Relaxed crystal structures

La3SbN (Pm-3m), relaxed in r2SCAN+rVV10:
{"group": "Pm-3m", "cell": {"a": 5.058}, "sites": [["La", "3c", 0, 0.5, 0.5], ["Sb", "1a", 0, 0, 0], ["N", "1b", 0.5, 0.5, 0.5]]}

LaReN3 (Pm-3m), relaxed in r2SCAN+rVV10:
{"group": "Pm-3m", "cell": {"a": 3.935}, "sites": [["N", "3c", 0, 0.5, 0.5], ["La", "1a", 0, 0, 0], ["Re", "1b", 0.5, 0.5, 0.5]]}

AcReN3 (Pm-3m), relaxed in r2SCAN+rVV10:
{"group": "Pm-3m", "cell": {"a": 3.983}, "sites": [["N", "3c", 0, 0.5, 0.5], ["Ac", "1a", 0, 0, 0], ["Re", "1b", 0.5, 0.5, 0.5]]}

AcOsN3 (Pm-3m), relaxed in r2SCAN+rVV10:
{"group": "Pm-3m", "cell": {"a": 3.965}, "sites": [["N", "3c", 0, 0.5, 0.5], ["Ac", "1a", 0, 0, 0], ["Os", "1b", 0.5, 0.5, 0.5]]}

AcTcN3 (Pm-3m), relaxed in r2SCAN+rVV10:
{"group": "Pm-3m", "cell": {"a": 3.976}, "sites": [["N", "3c", 0, 0.5, 0.5], ["Ac", "1a", 0, 0, 0], ["Tc", "1b", 0.5, 0.5, 0.5]]}

Zr3TlN (Pm-3m), relaxed in r2SCAN+rVV10:
{"group": "Pm-3m", "cell": {"a": 4.497}, "sites": [["Zr", "3c", 0, 0.5, 0.5], ["Tl", "1a", 0, 0, 0], ["N", "1b", 0.5, 0.5, 0.5]]}

Ti3TlN (Pm-3m), relaxed in r2SCAN+rVV10:
{"group": "Pm-3m", "cell": {"a": 4.194}, "sites": [["Ti", "3c", 0, 0.5, 0.5], ["Tl", "1a", 0, 0, 0], ["N", "1b", 0.5, 0.5, 0.5]]}

Zr3CdN (Pm-3m), relaxed in r2SCAN+rVV10:
{"group": "Pm-3m", "cell": {"a": 4.485}, "sites": [["Zr", "3c", 0, 0.5, 0.5], ["Cd", "1a", 0, 0, 0], ["N", "1b", 0.5, 0.5, 0.5]]}

Sc3SbN (Pm-3m), relaxed in r2SCAN:
{"group": "Pm-3m", "cell": {"a": 4.439}, "sites": [["Sc", "3c", 0, 0.5, 0.5], ["Sb", "1a", 0, 0, 0], ["N", "1b", 0.5, 0.5, 0.5]]}

Ti3AlN (Pm-3m), relaxed in r2SCAN+rVV10:
{"group": "Pm-3m", "cell": {"a": 4.104}, "sites": [["Ti", "3c", 0, 0.5, 0.5], ["Al", "1a", 0, 0, 0], ["N", "1b", 0.5, 0.5, 0.5]]}
